Relaxed structures from a DFT study of interstitial H in amorphous Ga2O3

They can include metastable forms and reference structures, such as a clean host or a free molecule. Learned potentials proposed many of the starting structures, and made any amorphous part.

A periodic cell (72 Ga, 1 H and 108 O atoms, charge +1), relaxed in r2SCAN:
181
Lattice="12.8044 0 0 0 12.8044 0 0 0 12.8044" pbc="T T T"
O 12.307 6.384 0.042
O 9.493 7.102 -0.001
O 8.496 9.415 0.048
O 0.132 11.808 0.022
Ga 7.981 1.918 0.246
O 10.267 12.147 0.199
Ga 2.845 7.679 0.259
O 6.215 1.342 0.418
O 11.548 2.14 0.405
O 5.376 11.126 0.492
Ga 1.838 12.666 0.463
Ga 11.695 0.314 0.793
O 3.692 2.468 0.793
O 4.294 6.421 0.761
O 11.75 8.976 0.809
Ga 8.721 11.196 0.785
Ga 7.264 5.082 1.11
Ga 9.891 8.678 1.063
O 3.994 8.952 1.077
O 2.41 10.996 1.262
O 1.556 7.508 1.539
Ga 12.521 7.483 1.613
Ga 5.281 2.399 1.726
O 0.994 3.419 1.711
O 6.846 6.759 1.785
Ga 5.105 7.673 1.935
O 8.57 1.707 1.988
O 5.887 4.164 1.983
O 1.956 0.715 2.1
O 7.442 11.846 2.086
O 9.637 10.232 2.178
Ga 5.955 10.794 2.219
O 8.856 4.717 2.293
O 11.723 5.899 2.439
Ga 2.409 2.467 2.523
O 12.107 0.225 2.6
O 9.478 7.679 2.747
O 6.308 9.057 2.671
Ga 0.309 4.71 2.762
Ga 2.948 10.628 2.925
Ga 7.657 7.834 3.007
Ga 9.078 3.084 3.115
Ga 10.011 5.949 3.117
O 5.806 1.435 3.247
Ga 4.691 4.92 3.231
Ga 7.627 0.542 3.252
O 3.703 3.43 3.307
O 4.581 11.471 3.282
O 12.802 8.279 3.429
O 1.657 5.792 3.466
Ga 1.779 7.649 3.46
O 4.576 6.764 3.573
Ga 0.923 0.263 3.677
O 3.057 8.961 3.748
O 9.38 12.628 3.835
Ga 9.56 10.778 3.885
Ga 10.96 0.732 3.962
O 10.594 2.546 4.057
O 1.762 11.44 4.121
O 1.845 1.728 4.373
O 7.905 2.388 4.443
O 0.2 3.891 4.38
Ga 4.971 12.73 4.603
O 7.417 7.209 4.746
O 5.779 4.426 4.756
O 10.002 5.178 4.77
O 6.801 12.477 4.771
Ga 12.178 9.158 4.876
O 10.989 10.567 5.02
O 12.335 0.286 5.123
Ga 6.031 2.604 5.068
Ga 4.008 8.038 5.15
O 8.236 10.133 5.072
Ga 1.218 5.521 5.26
Ga 11.498 3.783 5.45
O 2.09 7.227 5.549
O 4.713 1.446 5.638
Ga 6.315 5.919 5.623
O 5.537 9.249 5.558
Ga 7.284 8.727 5.83
Ga 2.108 10.839 5.843
Ga 1.571 2.635 5.936
O 10.905 8.253 5.982
O 0.74 9.508 6.039
Ga 8.695 2.112 6.123
O 12.372 5.575 6.089
O 3.922 11.842 6.123
O 2.28 4.384 6.226
Ga 7.738 11.698 6.162
Ga 9.179 5.109 6.416
O 4.88 6.802 6.356
O 8.933 0.36 6.501
O 9.913 3.396 6.607
O 3.201 9.389 6.552
O 12.636 2.789 6.691
O 7.062 2.664 6.832
Ga 12.332 12.445 6.824
Ga 10.442 9.833 6.919
O 7.522 5.588 6.957
Ga 11.584 6.901 7.007
Ga 4.861 10.258 6.987
O 1.32 11.988 7.1
Ga 3.954 0.636 7.255
Ga 1.673 8.299 7.257
O 2.556 1.857 7.364
O 6.304 11.378 7.376
O 8.937 10.887 7.512
O 7.751 8.291 7.551
O 10.161 5.993 7.71
O 11.725 10.934 7.672
O 11.207 0.705 7.887
Ga 2.647 5.122 7.872
Ga 4.641 7.309 8.124
O 0.049 7.612 8.114
O 2.831 6.926 8.205
Ga 9.551 12.645 8.262
O 5.367 0.907 8.438
Ga 11.994 2.329 8.367
O 3.985 3.989 8.432
Ga 6.804 2.055 8.547
O 5.017 9.039 8.56
Ga 7.634 6.677 8.661
O 10.344 9.133 8.746
Ga 1.706 11.328 8.816
O 1.855 9.455 8.94
O 3.226 12.349 8.928
O 7.957 0.598 9.027
Ga 8.482 9.454 8.956
Ga 2.357 2.624 9.06
O 1.456 4.327 9.072
O 5.785 6.255 9.134
Ga 6.513 12.162 9.116
O 0.691 1.765 9.35
Ga 10.223 5.038 9.341
O 10.827 3.322 9.359
O 8.399 5.199 9.501
Ga 11.446 10.618 9.526
Ga 5.263 4.47 9.588
O 7.104 10.47 9.81
O 6.663 3.309 9.894
Ga 12.309 7.732 9.892
O 0.306 11.717 9.945
O 9.946 11.687 9.894
O 8.171 7.912 10.024
O 11.042 6.426 10.258
Ga 5.657 9.421 10.334
Ga 3.823 0.278 10.513
O 3.452 2.118 10.505
Ga 2.603 8.767 10.489
Ga 0.22 0.594 10.716
Ga 0.935 4.971 10.735
O 5.568 12.554 10.706
O 11.267 1.006 10.82
O 0.859 6.811 10.77
O 12.063 9.37 10.787
O 4.005 10.002 10.913
Ga 7.865 4.409 11.12
Ga 9.639 0.031 11.344
O 4.691 4.693 11.325
O 3.43 7.298 11.275
Ga 10.77 2.762 11.411
O 12.325 3.962 11.492
O 9.056 1.802 11.592
O 9.768 4.427 11.578
O 6.04 8.209 11.662
Ga 5.125 6.499 11.869
Ga 7.902 7.803 11.873
Ga 3.564 3.347 11.996
O 1.941 4.142 12.04
O 7.067 5.958 12.034
Ga 10.698 5.952 12.037
O 3.128 12.273 12.001
H 0.122 6.681 12.092
O 1.754 9.234 12.115
O 1.138 1.31 12.175
O 7.969 12.209 12.174
Ga 0.059 9.973 12.415
Ga 6.193 12.49 12.415
Ga 3.677 10.509 12.717
Ga 0.474 2.974 12.783
O 7.513 3.651 12.773

A periodic cell (72 Ga, 1 H and 108 O atoms, charge +1), relaxed in HSE06:
181
Lattice="12.8044 0 0 0 12.8044 0 0 0 12.8044" pbc="T T T"
O 12.282 6.36 0.052
O 8.492 9.406 0.056
O 0.131 11.781 0.053
Ga 2.838 7.697 0.242
O 10.266 12.141 0.203
Ga 7.988 1.941 0.267
O 6.236 1.347 0.435
O 11.553 2.115 0.409
O 5.392 11.151 0.506
Ga 1.834 12.651 0.464
O 4.282 6.434 0.741
Ga 11.697 0.295 0.801
O 3.706 2.457 0.776
O 11.741 8.953 0.797
Ga 8.724 11.185 0.786
Ga 7.262 5.083 1.113
Ga 9.883 8.669 1.065
O 4.003 8.952 1.056
O 2.438 11 1.272
O 1.554 7.505 1.528
Ga 12.522 7.476 1.611
Ga 5.271 2.401 1.743
O 0.991 3.42 1.713
O 6.832 6.754 1.781
Ga 5.094 7.669 1.927
O 8.571 1.715 2.005
O 5.894 4.162 1.985
O 1.942 0.715 2.095
O 7.457 11.837 2.096
O 9.637 10.222 2.181
Ga 5.965 10.794 2.227
O 8.856 4.715 2.307
O 11.726 5.906 2.45
Ga 2.399 2.462 2.52
O 12.105 0.226 2.608
O 9.458 7.663 2.735
O 6.305 9.052 2.658
Ga 0.309 4.712 2.762
Ga 2.958 10.638 2.939
Ga 7.642 7.823 3.001
Ga 9.076 3.086 3.133
Ga 10.014 5.946 3.119
Ga 4.7 4.911 3.233
Ga 7.63 0.539 3.252
O 5.817 1.427 3.251
O 3.732 3.403 3.261
O 4.594 11.468 3.294
Ga 1.78 7.651 3.447
O 0.005 8.288 3.426
O 1.649 5.797 3.466
O 4.567 6.752 3.556
Ga 0.919 0.263 3.678
O 3.062 8.958 3.733
O 9.385 12.627 3.843
Ga 9.556 10.778 3.885
Ga 10.961 0.734 3.967
O 10.591 2.544 4.066
O 1.779 11.452 4.132
O 1.823 1.746 4.363
O 0.189 3.909 4.381
O 7.903 2.4 4.458
Ga 4.986 12.733 4.606
O 7.401 7.217 4.74
O 5.77 4.426 4.767
O 10.009 5.186 4.774
O 6.811 12.482 4.775
Ga 12.184 9.15 4.881
O 10.981 10.545 5.017
O 12.332 0.272 5.125
Ga 6.038 2.606 5.081
Ga 3.999 8.04 5.146
O 8.232 10.138 5.074
Ga 1.215 5.532 5.259
Ga 11.496 3.792 5.452
O 2.095 7.235 5.538
O 4.721 1.443 5.636
Ga 6.315 5.92 5.624
O 5.531 9.249 5.559
Ga 7.277 8.733 5.822
Ga 1.563 2.642 5.934
Ga 2.107 10.842 5.851
O 10.926 8.254 6.002
O 0.746 9.507 6.039
Ga 8.69 2.12 6.133
O 12.38 5.587 6.096
O 3.926 11.847 6.134
O 2.266 4.389 6.225
Ga 7.741 11.704 6.166
O 4.886 6.814 6.345
Ga 9.194 5.121 6.42
O 8.923 0.373 6.513
O 3.201 9.394 6.546
O 9.909 3.403 6.599
O 12.631 2.792 6.686
O 7.059 2.665 6.843
Ga 12.328 12.445 6.828
O 7.535 5.601 6.944
Ga 10.444 9.838 6.917
Ga 11.598 6.904 7.026
Ga 4.862 10.261 6.982
O 1.314 11.984 7.104
Ga 3.958 0.64 7.253
Ga 1.68 8.304 7.258
O 2.559 1.86 7.355
O 6.305 11.378 7.376
O 7.74 8.295 7.543
O 8.941 10.897 7.504
O 10.177 5.987 7.714
O 11.722 10.936 7.673
O 11.204 0.706 7.882
Ga 2.645 5.112 7.872
Ga 4.636 7.312 8.112
O 0.06 7.619 8.132
O 2.832 6.918 8.181
Ga 9.549 12.648 8.265
O 5.369 0.904 8.434
Ga 11.986 2.331 8.359
O 3.99 3.994 8.424
Ga 6.798 2.056 8.555
O 5.003 9.04 8.56
Ga 7.627 6.682 8.655
O 10.325 9.151 8.74
Ga 1.699 11.339 8.82
O 1.878 9.471 8.943
Ga 8.472 9.456 8.941
O 3.21 12.367 8.941
O 7.952 0.603 9.027
Ga 2.353 2.609 9.055
O 1.468 4.311 9.078
O 5.781 6.257 9.111
Ga 6.512 12.169 9.116
O 0.683 1.759 9.335
Ga 10.221 5.039 9.35
O 10.836 3.331 9.351
O 8.399 5.214 9.497
Ga 11.434 10.608 9.522
Ga 5.26 4.48 9.581
O 7.097 10.472 9.794
O 6.664 3.327 9.884
Ga 12.342 7.708 9.916
O 0.298 11.717 9.948
O 9.952 11.699 9.894
O 8.157 7.921 10.014
O 11.039 6.433 10.258
Ga 5.664 9.419 10.324
Ga 3.824 0.276 10.522
O 3.448 2.114 10.498
Ga 2.636 8.822 10.495
Ga 0.205 0.599 10.701
Ga 0.929 4.929 10.74
O 5.575 12.575 10.71
O 11.258 1.008 10.819
O 0.846 6.757 10.804
O 12.075 9.361 10.773
O 4.033 10.03 10.928
Ga 7.861 4.425 11.114
O 4.673 4.703 11.309
O 3.432 7.331 11.257
Ga 9.638 0.026 11.355
Ga 10.768 2.755 11.416
O 12.327 3.926 11.496
O 9.062 1.792 11.622
O 9.771 4.429 11.554
O 6.04 8.205 11.644
Ga 5.114 6.506 11.861
Ga 7.896 7.806 11.862
Ga 3.567 3.341 11.988
O 1.935 4.103 12.039
O 7.055 5.96 12.026
Ga 10.681 5.96 12.03
O 3.135 12.277 12.013
H 0.108 6.626 12.106
O 1.748 9.233 12.108
O 1.121 1.282 12.171
O 7.974 12.184 12.17
Ga 0.052 9.96 12.411
Ga 6.21 12.506 12.416
Ga 3.709 10.528 12.735
Ga 0.472 2.945 12.79
O 7.536 3.669 12.772
O 9.478 7.103 12.792

A periodic cell (72 Ga, 1 H and 108 O atoms, charge -1), relaxed in r2SCAN:
181
Lattice="12.8044 0 0 0 12.8044 0 0 0 12.8044" pbc="T T T"
Ga 0.48 3.007 0.034
O 8.529 9.33 0.054
O 0.131 11.797 0.08
O 10.246 12.151 0.244
O 6.238 1.294 0.298
Ga 7.981 1.951 0.251
Ga 2.871 7.592 0.283
O 5.3 11.102 0.416
O 11.545 2.135 0.473
Ga 1.851 12.672 0.507
Ga 11.695 0.312 0.819
O 3.712 2.547 0.819
O 4.381 6.356 0.773
O 11.825 8.833 0.822
Ga 8.723 11.123 0.771
O 4.016 8.899 0.982
Ga 7.26 5.047 1.075
Ga 9.962 8.6 1.055
O 2.427 11.002 1.252
Ga 12.621 7.239 1.402
Ga 5.344 2.313 1.631
O 1.641 7.307 1.593
O 1.059 3.506 1.72
O 6.883 6.714 1.799
Ga 5.146 7.665 1.885
O 8.476 1.753 2.022
O 7.418 11.789 2.012
O 1.976 0.771 2.143
O 5.962 4.06 2.054
O 8.905 4.635 2.062
O 9.681 10.176 2.147
Ga 5.881 10.796 2.153
O 11.682 5.825 2.355
Ga 2.467 2.544 2.497
O 12.108 0.266 2.634
O 6.323 9.059 2.583
O 9.49 7.648 2.72
Ga 0.191 4.592 2.914
Ga 2.922 10.664 2.937
O 5.681 1.173 3.025
Ga 9.964 5.886 3.006
Ga 7.678 7.857 2.969
Ga 7.562 0.493 3.189
Ga 8.895 3.173 3.205
Ga 4.759 4.897 3.251
O 4.571 11.442 3.293
O 3.593 3.574 3.427
O 0.037 8.255 3.431
O 4.659 6.763 3.521
Ga 1.79 7.612 3.486
O 3.11 8.97 3.624
Ga 0.922 0.368 3.734
O 1.411 5.733 3.683
O 9.345 12.539 3.772
Ga 9.58 10.709 3.861
Ga 10.906 0.668 3.97
O 12.584 3.319 4.089
O 1.73 11.487 4.119
O 10.183 2.324 4.34
O 7.668 2.393 4.424
Ga 4.969 0.052 4.507
O 1.942 1.725 4.495
O 9.436 5.033 4.538
O 7.447 7.305 4.722
O 6.787 12.496 4.741
O 5.794 4.504 4.84
Ga 12.219 9.102 4.883
Ga 4.149 8.038 4.988
O 8.225 10.155 5.036
O 10.979 10.476 5.03
O 12.294 0.278 5.147
Ga 6.08 2.765 5.385
O 2.41 7.311 5.386
Ga 11.579 3.604 5.542
Ga 1.198 5.763 5.511
O 5.541 9.333 5.481
O 4.768 1.555 5.642
Ga 6.458 5.984 5.621
O 12.08 5.465 5.668
Ga 7.271 8.789 5.828
Ga 2.095 10.911 5.839
Ga 8.841 2.144 5.929
Ga 1.696 2.67 6.036
O 0.788 9.487 6.04
O 11.038 8.203 6.101
Ga 7.768 11.749 6.106
O 3.942 11.977 6.061
O 5.041 6.901 6.313
O 2.142 4.47 6.386
Ga 9.302 5.141 6.363
O 8.94 0.416 6.476
O 9.996 3.433 6.638
O 3.217 9.572 6.574
O 12.737 2.773 6.794
O 7.242 2.754 6.893
Ga 4.879 10.35 6.92
Ga 12.342 12.453 6.854
O 7.655 5.648 6.958
Ga 11.779 6.78 7.015
Ga 10.466 9.802 6.963
O 1.328 12.027 7.125
O 0.821 6.7 7.249
Ga 1.862 8.334 7.184
Ga 3.979 0.683 7.26
O 6.333 11.434 7.338
O 2.638 1.936 7.475
O 7.771 8.326 7.533
O 8.952 10.934 7.459
O 10.302 5.943 7.709
O 11.751 10.923 7.688
O 11.224 0.715 7.91
Ga 2.304 5.386 8.084
Ga 4.794 7.346 8.073
Ga 9.546 12.673 8.233
O 3.018 7.097 8.311
O 5.419 0.972 8.408
H 12.102 7.982 8.383
Ga 12.043 2.31 8.457
O 5.125 9.094 8.466
Ga 6.894 2.08 8.559
O 3.76 4.19 8.565
Ga 7.702 6.672 8.651
O 10.255 9.245 8.816
Ga 1.742 11.282 8.827
O 1.715 9.407 8.89
O 3.269 12.324 8.913
O 7.969 0.601 9.042
Ga 8.417 9.5 8.957
Ga 2.345 2.818 9.146
O 5.862 6.239 9.103
Ga 6.494 12.189 9.089
O 1.291 4.451 9.309
Ga 10.281 4.982 9.334
O 0.75 1.774 9.404
O 10.797 3.246 9.397
O 8.473 5.202 9.506
Ga 5.211 4.496 9.566
Ga 11.448 10.68 9.556
O 6.651 3.366 9.845
O 7.051 10.49 9.807
Ga 12.117 7.812 9.942
O 9.949 11.747 9.877
O 8.216 7.907 10.001
O 0.341 11.732 9.956
O 11.151 6.28 10.312
Ga 5.562 9.43 10.289
O 0.959 7.066 10.356
Ga 2.359 8.467 10.428
Ga 3.784 0.311 10.51
O 3.447 2.164 10.553
O 5.527 12.545 10.672
Ga 0.277 0.6 10.765
O 3.862 9.852 10.826
O 11.312 0.972 10.902
O 11.949 9.445 10.88
Ga 0.783 5.283 11.037
Ga 7.878 4.423 11.1
O 4.756 4.69 11.344
O 3.387 7.165 11.331
Ga 9.644 0.002 11.369
Ga 10.78 2.727 11.474
O 12.315 3.891 11.518
O 9.061 1.759 11.622
O 9.747 4.363 11.649
O 6.047 8.19 11.577
Ga 7.941 7.778 11.841
Ga 5.143 6.502 11.855
O 3.042 12.236 11.939
Ga 3.535 3.438 12.013
O 7.119 5.976 12.035
O 1.929 4.255 12.099
Ga 10.798 5.823 12.112
O 1.733 9.178 12.144
O 7.981 12.068 12.105
O 1.153 1.331 12.247
Ga 6.22 12.414 12.356
Ga 0.064 9.947 12.471
Ga 3.579 10.425 12.616
O 7.376 3.623 12.693
O 12.504 6.203 12.654
O 9.591 7.056 12.765

A periodic cell (72 Ga, 1 H and 108 O atoms, charge -1), relaxed in HSE06:
181
Lattice="12.8044 0 0 0 12.8044 0 0 0 12.8044" pbc="T T T"
Ga 0.48 2.994 0.033
O 8.532 9.321 0.054
O 0.136 11.782 0.11
O 10.253 12.142 0.243
O 6.243 1.294 0.3
Ga 7.979 1.951 0.252
Ga 2.872 7.609 0.29
O 5.317 11.107 0.418
O 11.555 2.118 0.467
Ga 1.852 12.668 0.508
Ga 11.699 0.301 0.825
O 3.718 2.548 0.811
O 4.375 6.367 0.771
O 11.818 8.818 0.813
Ga 8.731 11.111 0.77
O 4.024 8.903 0.986
Ga 7.262 5.037 1.081
Ga 9.955 8.588 1.056
O 2.453 11.013 1.261
Ga 12.623 7.229 1.372
Ga 5.338 2.305 1.638
O 1.635 7.309 1.591
O 1.057 3.516 1.715
O 6.87 6.696 1.805
Ga 5.143 7.66 1.888
O 8.469 1.738 2.019
O 7.426 11.769 2.013
O 1.965 0.781 2.139
O 5.963 4.05 2.051
O 8.901 4.624 2.087
O 9.678 10.161 2.15
Ga 5.888 10.784 2.152
O 11.686 5.845 2.342
Ga 2.456 2.552 2.49
O 12.104 0.267 2.639
O 6.327 9.045 2.576
O 9.471 7.627 2.705
Ga 0.185 4.604 2.908
Ga 2.933 10.666 2.947
O 5.687 1.151 3.014
Ga 9.975 5.879 3.007
Ga 7.668 7.834 2.97
Ga 7.564 0.474 3.181
Ga 8.893 3.146 3.2
Ga 4.771 4.888 3.253
O 4.587 11.43 3.299
O 3.615 3.556 3.401
O 0.04 8.274 3.447
O 4.655 6.753 3.518
Ga 1.775 7.619 3.484
O 3.106 8.967 3.621
Ga 0.916 0.375 3.731
O 1.404 5.734 3.69
O 9.347 12.52 3.77
Ga 9.572 10.695 3.863
Ga 10.902 0.655 3.976
O 12.459 3.336 4.022
O 1.756 11.511 4.13
O 10.142 2.285 4.346
O 7.654 2.409 4.424
Ga 4.986 0.045 4.507
O 1.884 1.779 4.476
O 9.477 5.054 4.553
O 7.434 7.304 4.724
O 6.798 12.498 4.742
O 5.789 4.505 4.85
Ga 12.224 9.107 4.9
Ga 4.147 8.025 4.978
O 8.215 10.153 5.041
O 10.963 10.458 5.037
O 12.291 0.255 5.145
Ga 6.08 2.767 5.393
O 2.408 7.32 5.381
Ga 11.577 3.63 5.539
Ga 1.212 5.78 5.519
O 5.528 9.32 5.489
O 4.772 1.551 5.634
Ga 6.456 5.981 5.629
O 12.109 5.47 5.678
Ga 7.262 8.788 5.825
Ga 2.096 10.919 5.848
Ga 8.838 2.141 5.917
O 0.794 9.499 6.047
Ga 1.702 2.676 6.051
O 11.053 8.209 6.121
Ga 7.77 11.749 6.111
O 3.951 11.981 6.067
O 5.04 6.9 6.309
O 2.139 4.478 6.393
Ga 9.307 5.144 6.367
O 8.927 0.42 6.484
O 9.995 3.434 6.619
O 3.209 9.587 6.589
O 12.736 2.781 6.775
O 7.241 2.749 6.894
Ga 4.878 10.347 6.921
Ga 12.342 12.451 6.857
O 7.664 5.654 6.954
Ga 11.788 6.779 7.014
Ga 10.466 9.806 6.971
O 1.324 12.025 7.135
Ga 1.862 8.348 7.198
Ga 3.989 0.683 7.259
O 0.823 6.721 7.255
O 6.332 11.428 7.338
O 2.648 1.939 7.472
O 7.76 8.326 7.53
O 8.953 10.938 7.457
O 10.321 5.932 7.705
O 11.745 10.928 7.694
O 11.224 0.718 7.9
Ga 2.309 5.388 8.09
Ga 4.792 7.348 8.065
Ga 9.545 12.675 8.232
O 3.021 7.094 8.298
O 5.424 0.969 8.403
Ga 12.039 2.316 8.438
H 12.108 8.019 8.394
O 5.118 9.091 8.469
Ga 6.895 2.08 8.559
O 3.759 4.191 8.571
Ga 7.695 6.673 8.651
O 10.243 9.259 8.817
Ga 1.741 11.288 8.836
O 1.729 9.414 8.907
Ga 8.406 9.497 8.949
O 3.261 12.333 8.925
O 7.965 0.601 9.038
Ga 2.348 2.821 9.147
O 5.859 6.237 9.084
Ga 6.496 12.19 9.088
O 1.301 4.453 9.312
Ga 10.283 4.986 9.334
O 0.745 1.783 9.385
O 10.809 3.257 9.384
O 8.478 5.214 9.508
Ga 5.211 4.503 9.566
Ga 11.441 10.68 9.557
O 6.655 3.38 9.831
O 7.042 10.487 9.799
Ga 12.135 7.81 9.948
O 9.957 11.762 9.875
O 8.207 7.909 9.995
O 0.34 11.741 9.958
O 11.154 6.284 10.305
Ga 5.558 9.425 10.288
O 0.966 7.06 10.369
Ga 2.356 8.478 10.449
Ga 3.787 0.312 10.517
O 3.443 2.163 10.553
Ga 0.271 0.616 10.746
O 5.533 12.554 10.672
O 3.868 9.854 10.846
O 11.311 0.978 10.898
O 11.958 9.449 10.876
Ga 0.782 5.272 11.04
Ga 7.881 4.433 11.099
O 4.749 4.697 11.338
O 3.388 7.181 11.342
Ga 9.651 0 11.376
Ga 10.785 2.723 11.475
O 12.32 3.877 11.519
O 9.072 1.752 11.639
O 9.754 4.362 11.634
O 6.049 8.179 11.563
Ga 7.941 7.776 11.833
Ga 5.137 6.504 11.86
Ga 3.536 3.438 12.01
O 7.118 5.975 12.039
O 3.057 12.244 11.952
O 1.927 4.239 12.092
Ga 10.792 5.828 12.096
O 7.988 12.066 12.113
O 1.145 1.317 12.239
O 1.725 9.175 12.158
Ga 6.229 12.417 12.353
Ga 0.058 9.944 12.475
O 12.498 6.187 12.639
Ga 3.599 10.438 12.628
O 7.395 3.627 12.691
O 9.589 7.056 12.752

A periodic cell (72 Ga and 108 O atoms), relaxed in r2SCAN:
180
Lattice="12.8044 0 0 0 12.8044 0 0 0 12.8044" pbc="T T T"
O 8.492 9.309 0.071
O 0.128 11.803 0.095
O 6.3 1.267 0.324
Ga 8.025 1.986 0.269
Ga 2.849 7.605 0.264
O 10.221 12.172 0.284
O 11.503 2.153 0.423
O 5.306 11.106 0.427
Ga 1.829 12.681 0.538
O 3.781 2.59 0.732
O 4.366 6.372 0.724
Ga 11.696 0.334 0.791
Ga 8.706 11.113 0.788
O 11.811 8.798 0.923
Ga 9.947 8.582 1.042
O 4.014 8.898 0.967
Ga 7.262 5.06 1.069
O 2.408 11.006 1.283
Ga 12.609 7.168 1.407
Ga 5.416 2.328 1.585
O 1.631 7.262 1.576
O 1.017 3.514 1.664
O 6.865 6.728 1.77
Ga 5.133 7.649 1.876
O 5.932 4.083 2.037
O 8.916 4.64 2.003
O 7.412 11.815 2.036
O 8.469 1.819 2.052
O 2.042 0.831 2.152
Ga 2.549 2.612 2.216
O 9.607 10.149 2.183
Ga 5.882 10.807 2.173
O 11.746 5.713 2.408
O 12.202 0.28 2.582
O 6.305 9.058 2.605
O 9.502 7.598 2.685
Ga 7.691 7.855 2.928
Ga 0.33 4.551 3.004
Ga 9.991 5.846 2.971
Ga 2.928 10.654 2.966
O 5.712 1.287 3.071
Ga 7.574 0.536 3.197
Ga 8.986 3.224 3.246
Ga 4.725 4.829 3.271
O 4.558 11.488 3.288
O 3.464 3.577 3.406
O 0.025 8.206 3.421
O 4.634 6.706 3.507
Ga 1.784 7.622 3.453
O 3.122 8.936 3.604
O 1.493 5.773 3.718
Ga 1.002 0.399 3.758
O 9.371 12.605 3.764
Ga 10.955 0.714 3.851
Ga 9.558 10.757 3.88
O 10.552 2.513 4.026
O 1.656 11.42 4.09
O 0.352 3.283 4.318
Ga 4.917 0.119 4.505
O 7.881 2.3 4.525
O 9.336 4.975 4.47
O 7.413 7.308 4.684
O 6.756 12.547 4.743
O 2.15 1.333 4.818
O 5.856 4.433 4.798
Ga 12.174 9.112 4.802
Ga 4.125 7.945 4.953
O 10.965 10.488 5.015
O 12.264 0.355 5.109
O 8.171 10.178 5.053
Ga 6.207 2.717 5.378
Ga 11.671 3.433 5.425
O 12.046 5.353 5.485
Ga 1.187 5.796 5.539
O 2.357 7.384 5.451
O 5.417 9.301 5.487
Ga 6.462 5.952 5.576
O 4.828 1.615 5.664
Ga 7.172 8.788 5.762
Ga 1.935 10.95 5.842
Ga 1.683 2.683 5.939
O 10.923 8.16 5.957
Ga 8.838 1.922 6.133
O 0.616 9.537 6.087
Ga 7.665 11.698 6.078
O 3.979 12.025 6.071
Ga 9.246 4.941 6.303
O 5.016 6.824 6.276
O 2.131 4.51 6.4
O 8.989 0.138 6.522
O 10.029 3.268 6.515
Ga 11.634 6.674 6.735
O 3.052 9.714 6.672
O 12.75 2.76 6.82
Ga 12.295 12.642 6.847
O 7.634 5.539 6.914
Ga 4.77 10.387 6.888
O 7.309 2.646 6.964
Ga 10.633 9.716 6.983
Ga 3.972 0.756 7.221
O 0.577 6.815 7.218
Ga 1.747 8.362 7.181
O 1.224 12.05 7.157
O 6.372 11.286 7.355
O 2.633 1.984 7.477
O 7.553 8.225 7.479
O 10.257 5.848 7.593
O 9.004 10.527 7.641
O 11.43 11.236 7.691
O 11.129 0.864 7.894
Ga 4.739 7.332 8.023
Ga 2.392 5.326 8.077
O 2.942 7.079 8.222
Ga 9.686 12.437 8.274
O 5.457 0.92 8.369
O 5.006 9.084 8.448
Ga 12.026 2.374 8.475
O 3.81 4.164 8.549
Ga 6.944 1.995 8.647
Ga 7.671 6.628 8.581
O 11.268 8.927 8.665
Ga 8.055 9.476 8.832
Ga 1.776 11.283 8.808
O 1.608 9.414 8.921
O 3.273 12.336 8.925
O 8.016 0.47 9.035
Ga 2.32 2.793 9.131
O 5.845 6.247 9.056
Ga 6.446 12.179 9.091
O 1.316 4.46 9.293
Ga 10.257 5.011 9.281
O 0.714 1.792 9.428
O 10.737 3.276 9.384
Ga 5.258 4.49 9.532
O 8.457 5.239 9.504
Ga 11.611 10.651 9.595
O 6.684 3.35 9.849
O 6.882 10.481 9.846
O 8.349 7.972 9.886
O 10.005 11.577 9.944
Ga 12.017 7.903 10.021
O 0.374 11.731 9.952
O 11.123 6.302 10.246
O 0.86 7.111 10.268
Ga 5.394 9.421 10.273
Ga 3.76 0.317 10.535
O 3.427 2.171 10.54
Ga 2.258 8.494 10.457
O 5.521 12.622 10.69
Ga 0.254 0.601 10.769
O 11.278 0.94 10.872
O 3.747 9.895 10.853
Ga 0.754 5.307 10.98
Ga 7.868 4.437 11.104
O 11.884 9.483 11.06
O 4.764 4.717 11.295
O 3.337 7.183 11.289
Ga 10.733 2.712 11.428
Ga 9.63 12.747 11.365
O 12.275 3.915 11.455
O 6.044 8.166 11.45
O 9.037 1.72 11.605
O 9.715 4.351 11.647
Ga 5.125 6.519 11.815
Ga 7.96 7.807 11.761
Ga 3.519 3.49 11.931
O 7.132 6.004 12
O 3.042 12.268 11.988
O 1.901 4.278 12.064
Ga 10.779 5.807 12.058
O 7.979 11.994 12.08
O 1.681 9.135 12.201
O 1.113 1.34 12.263
Ga 6.237 12.404 12.351
O 12.472 6.212 12.615
Ga 0.042 9.937 12.595
O 7.336 3.627 12.688
O 9.603 7.083 12.678
Ga 3.572 10.454 12.661
Ga 0.415 3.038 12.786
